Relaxed structures: F-43m GaSb(110) on Pnma SrCaSi(100)

5 cells of GaSb(110) on 3 of SrCaSi(100), with [1-11] along [011]; the film is strained by +4.0% and −2.3% in the plane and −0.4% along its normal. The learned potential PET-MAD placed the film on the substrate, for up to three pairs of terminations. DFT then relaxed up to 6 Å on each side of the interface, with the rest of the substrate held and the rest of the film rigid, and the same atoms of each slab alone.

The interface (36 Ca, 55 Ga, 55 Sb, 36 Si and 36 Sr atoms), relaxed in r2SCAN+rVV10:
218
Lattice="4.911 9.1053 0 -9.8219 9.1053 0 0 0 60.48" pbc="T T F"
Sr -3.683 7.402 6.826
Sr 1.228 7.402 6.826
Sr -3.683 16.507 6.826
Ca -3.689 3.647 7.458
Ca 1.222 3.647 7.458
Ca -3.689 12.752 7.458
Si -1.227 5.574 8.07
Si -6.138 14.679 8.07
Si -1.227 14.679 8.07
Si -8.596 10.054 8.647
Si -3.685 10.054 8.647
Si 1.226 10.054 8.647
Ca -6.138 8.548 9.222
Ca -1.227 8.548 9.222
Ca 3.684 8.548 9.222
Sr -1.226 2.92 10.179
Sr -6.137 12.025 10.179
Sr -1.226 12.025 10.179
Sr -3.682 6.197 10.553
Sr 1.229 6.197 10.553
Sr -3.682 15.303 10.553
Ca -8.595 9.768 11.633
Ca -3.684 9.768 11.633
Ca 1.227 9.768 11.633
Si -6.139 8.139 12.268
Si -1.228 8.139 12.268
Si 3.683 8.139 12.268
Si -3.683 3.587 12.54
Si 1.228 3.587 12.54
Si -3.683 12.692 12.54
Ca -1.228 5.227 13.229
Ca -6.139 14.332 13.229
Ca -1.228 14.332 13.229
Sr -1.228 1.633 14.248
Sr -6.139 10.739 14.248
Sr -1.228 10.739 14.248
Sr -3.683 7.472 14.594
Sr 1.228 7.472 14.594
Sr -3.683 16.578 14.594
Ca -3.683 3.878 15.613
Ca 1.228 3.878 15.613
Ca -3.683 12.984 15.613
Si -1.228 5.519 16.301
Si -6.139 14.624 16.301
Si -1.228 14.624 16.301
Si -8.594 10.071 16.574
Si -3.683 10.071 16.574
Si 1.228 10.071 16.574
Ca -6.139 8.431 17.262
Ca -1.228 8.431 17.262
Ca 3.683 8.431 17.262
Sr -1.228 2.92 18.281
Sr -6.139 12.025 18.281
Sr -1.228 12.025 18.281
Sr -3.683 6.186 18.627
Sr 1.228 6.186 18.627
Sr -3.683 15.291 18.627
Ca -8.594 9.78 19.646
Ca -3.683 9.78 19.646
Ca 1.228 9.78 19.646
Si -6.139 8.139 20.334
Si -1.228 8.139 20.334
Si 3.683 8.139 20.334
Si -3.683 3.587 20.607
Si 1.228 3.587 20.607
Si -3.683 12.692 20.607
Ca -1.228 5.227 21.295
Ca -6.139 14.332 21.295
Ca -1.228 14.332 21.295
Sr -1.228 1.633 22.314
Sr -6.139 10.739 22.314
Sr -1.228 10.739 22.314
Sr -3.683 7.472 22.66
Sr 1.228 7.472 22.66
Sr -3.683 16.578 22.66
Ca -3.683 3.878 23.679
Ca 1.228 3.878 23.679
Ca -3.683 12.984 23.679
Si -1.228 5.519 24.367
Si -6.139 14.624 24.367
Si -1.228 14.624 24.367
Si -8.594 10.071 24.64
Si -3.683 10.071 24.64
Si 1.228 10.071 24.64
Ca -1.187 8.42 25.315
Ca 3.633 8.438 25.319
Ca -6.112 8.498 25.252
Sr -1.395 11.942 26.349
Sr -1.243 2.837 26.409
Sr -6.103 12.014 26.431
Sr -3.705 6.332 26.533
Sr -3.605 15.268 26.533
Sr 1.289 6.215 26.984
Ca -8.56 9.626 27.796
Ca 1.09 9.901 27.805
Si -6.139 7.876 28.144
Si -3.875 3.798 28.219
Si -1.107 8.014 28.215
Si 3.548 8.479 28.249
Ca -3.593 9.545 28.521
Si -3.777 12.756 28.473
Si 1.119 3.39 28.657
Ca -1.72 5.451 29.369
Ca -5.391 15.26 29.622
Ca -1.296 14.231 29.838
Ga -6.143 8.343 30.439
Ga 1.305 12.374 30.477
Ga -3.197 11.892 30.653
Ga 0.791 4.331 30.788
Sr -6.348 11.689 30.764
Sr -0.43 0.892 31.004
Sr 0.59 8.211 31.097
Sb -0.752 11.295 31.723
Sb -4.052 9.396 31.778
Sb -3.316 16.444 31.824
Sb -1.502 3.804 32.072
Sb 2.707 5.59 32.105
Ga -4.225 13.884 32.145
Sb -4.792 5.708 33.807
Sb -7.753 10.947 33.818
Sb 3.072 9.127 33.915
Sb -0.824 7.369 33.959
Ga -8.977 8.614 34.124
Ga -5.108 10.419 34.075
Ga -0.992 12.45 34.142
Ga -2.229 5.167 34.251
Ga 1.784 6.851 34.307
Sb -3.688 12.672 34.379
Ga 1.364 3.083 36.098
Ga -5.46 6.764 36.127
Ga 2.392 10.439 36.141
Sb -1.278 3.645 36.206
Ga -1.544 8.651 36.157
Sb -4.222 9.087 36.204
Sb -0.253 10.944 36.199
Sb -3.2 16.403 36.234
Sb 2.632 5.388 36.285
Ga -4.562 14.191 36.31
Ga -2.063 4.996 38.344
Sb -4.72 5.471 38.345
Ga 1.866 6.817 38.344
Sb -0.791 7.292 38.345
Ga -8.938 8.638 38.344
Sb 3.138 9.113 38.345
Ga -5.009 10.459 38.344
Sb -7.666 10.934 38.345
Ga -1.081 12.28 38.344
Sb -3.737 12.755 38.345
Ga 1.375 3.175 40.494
Sb -1.282 3.65 40.495
Sb 2.647 5.471 40.495
Ga -5.5 6.817 40.494
Ga -1.572 8.638 40.494
Sb -4.229 9.113 40.495
Ga 2.357 10.459 40.494
Sb -0.3 10.934 40.495
Ga -4.518 14.101 40.494
Sb -3.246 16.397 40.495
Ga -2.063 4.996 42.644
Sb -4.72 5.471 42.645
Ga 1.866 6.817 42.644
Sb -0.791 7.292 42.645
Ga -8.938 8.638 42.644
Sb 3.138 9.113 42.645
Ga -5.009 10.459 42.644
Sb -7.666 10.934 42.645
Ga -1.081 12.28 42.644
Sb -3.737 12.755 42.645
Ga 1.375 3.175 44.795
Sb -1.282 3.65 44.796
Sb 2.647 5.471 44.796
Ga -5.5 6.817 44.795
Ga -1.572 8.638 44.795
Sb -4.229 9.113 44.796
Ga 2.357 10.459 44.795
Sb -0.3 10.934 44.796
Ga -4.518 14.101 44.795
Sb -3.246 16.397 44.796
Ga -2.063 4.996 46.945
Sb -4.72 5.471 46.946
Ga 1.866 6.817 46.945
Sb -0.791 7.292 46.946
Ga -8.938 8.638 46.945
Sb 3.138 9.113 46.946
Ga -5.009 10.459 46.945
Sb -7.666 10.934 46.946
Ga -1.081 12.28 46.945
Sb -3.737 12.755 46.946
Ga 1.364 3.188 49.082
Sb -1.294 3.672 49.113
Sb 2.634 5.493 49.113
Ga -5.511 6.83 49.082
Ga -1.582 8.651 49.082
Sb -4.241 9.135 49.113
Ga 2.346 10.472 49.082
Sb -0.312 10.956 49.113
Ga -4.529 14.114 49.082
Sb -3.259 16.419 49.113
Sb -4.716 5.458 51.217
Sb -0.787 7.279 51.217
Sb 3.142 9.1 51.217
Sb -7.662 10.921 51.217
Sb -3.734 12.743 51.217
Ga -2.055 4.975 51.331
Ga 1.873 6.796 51.331
Ga -8.931 8.617 51.331
Ga -5.002 10.438 51.331
Ga -1.073 12.259 51.331
Ga 1.173 3.598 52.868
Ga -5.702 7.24 52.868
Ga -1.773 9.061 52.868
Ga 2.155 10.882 52.868
Ga -4.72 14.524 52.868
Sb -1.345 3.843 53.647
Sb 2.584 5.664 53.647
Sb -4.291 9.306 53.647
Sb -0.362 11.127 53.647
Sb -3.309 16.59 53.647

The strained slab of F-43m GaSb(110) alone (55 Ga and 55 Sb atoms), relaxed in r2SCAN+rVV10:
110
Lattice="4.911 9.1053 0 -9.8219 9.1053 0 0 0 35.84" pbc="T T F"
Sb -1.329 3.842 6.924
Sb 2.6 5.663 6.925
Sb -4.276 9.304 6.924
Sb -0.347 11.126 6.925
Sb -3.294 16.59 6.923
Ga 1.194 3.592 7.688
Ga -5.682 7.233 7.688
Ga -1.753 9.055 7.688
Ga 2.177 10.876 7.687
Ga -4.698 14.519 7.688
Ga -2.047 4.967 9.245
Ga 1.881 6.789 9.244
Ga -8.922 8.61 9.244
Ga -4.994 10.43 9.244
Ga -1.066 12.252 9.245
Sb -4.699 5.451 9.344
Sb -0.771 7.273 9.344
Sb 3.158 9.094 9.344
Sb -7.646 10.915 9.344
Sb -3.718 12.736 9.344
Ga 1.373 3.183 11.488
Sb -1.282 3.664 11.451
Sb 2.647 5.486 11.451
Ga -5.503 6.824 11.488
Ga -1.574 8.646 11.488
Sb -4.229 9.127 11.451
Ga 2.355 10.466 11.488
Sb -0.3 10.948 11.451
Ga -4.52 14.109 11.488
Sb -3.247 16.412 11.451
Ga -2.055 4.993 13.62
Sb -4.712 5.468 13.621
Ga 1.874 6.814 13.62
Sb -0.783 7.289 13.621
Ga -8.93 8.635 13.62
Sb 3.146 9.11 13.621
Ga -5.001 10.456 13.62
Sb -7.658 10.931 13.621
Ga -1.073 12.277 13.62
Sb -3.73 12.752 13.621
Ga 1.383 3.172 15.77
Sb -1.274 3.647 15.771
Sb 2.655 5.468 15.771
Ga -5.492 6.814 15.77
Ga -1.564 8.635 15.77
Sb -4.221 9.11 15.771
Ga 2.365 10.456 15.77
Sb -0.292 10.931 15.771
Ga -4.51 14.098 15.77
Sb -3.238 16.394 15.771
Ga -2.055 4.993 17.921
Sb -4.712 5.468 17.922
Ga 1.874 6.814 17.921
Sb -0.783 7.289 17.922
Ga -8.93 8.635 17.921
Sb 3.146 9.11 17.922
Ga -5.001 10.456 17.921
Sb -7.658 10.931 17.922
Ga -1.073 12.277 17.921
Sb -3.73 12.752 17.922
Ga 1.383 3.172 20.071
Sb -1.274 3.647 20.072
Sb 2.655 5.468 20.072
Ga -5.492 6.814 20.071
Ga -1.564 8.635 20.071
Sb -4.221 9.11 20.072
Ga 2.365 10.456 20.071
Sb -0.292 10.931 20.072
Ga -4.51 14.098 20.071
Sb -3.238 16.394 20.072
Ga -2.055 4.993 22.221
Sb -4.712 5.468 22.223
Ga 1.874 6.814 22.221
Sb -0.783 7.289 22.223
Ga -8.93 8.635 22.221
Sb 3.146 9.11 22.223
Ga -5.001 10.456 22.221
Sb -7.658 10.931 22.223
Ga -1.073 12.277 22.221
Sb -3.73 12.752 22.223
Ga 1.372 3.185 24.359
Sb -1.287 3.669 24.389
Sb 2.642 5.49 24.389
Ga -5.503 6.827 24.359
Ga -1.574 8.648 24.359
Sb -4.233 9.132 24.389
Ga 2.354 10.469 24.359
Sb -0.304 10.953 24.389
Ga -4.521 14.111 24.359
Sb -3.251 16.416 24.389
Sb -4.708 5.455 26.493
Sb -0.779 7.276 26.493
Sb 3.15 9.098 26.493
Sb -7.654 10.919 26.493
Sb -3.726 12.74 26.493
Ga -2.047 4.972 26.607
Ga 1.881 6.793 26.607
Ga -8.923 8.614 26.607
Ga -4.994 10.435 26.607
Ga -1.065 12.257 26.607
Ga 1.181 3.595 28.145
Ga -5.694 7.237 28.145
Ga -1.765 9.058 28.145
Ga 2.163 10.879 28.145
Ga -4.712 14.521 28.145
Sb -1.337 3.84 28.924
Sb 2.592 5.661 28.924
Sb -4.283 9.303 28.924
Sb -0.354 11.124 28.924
Sb -3.301 16.587 28.924
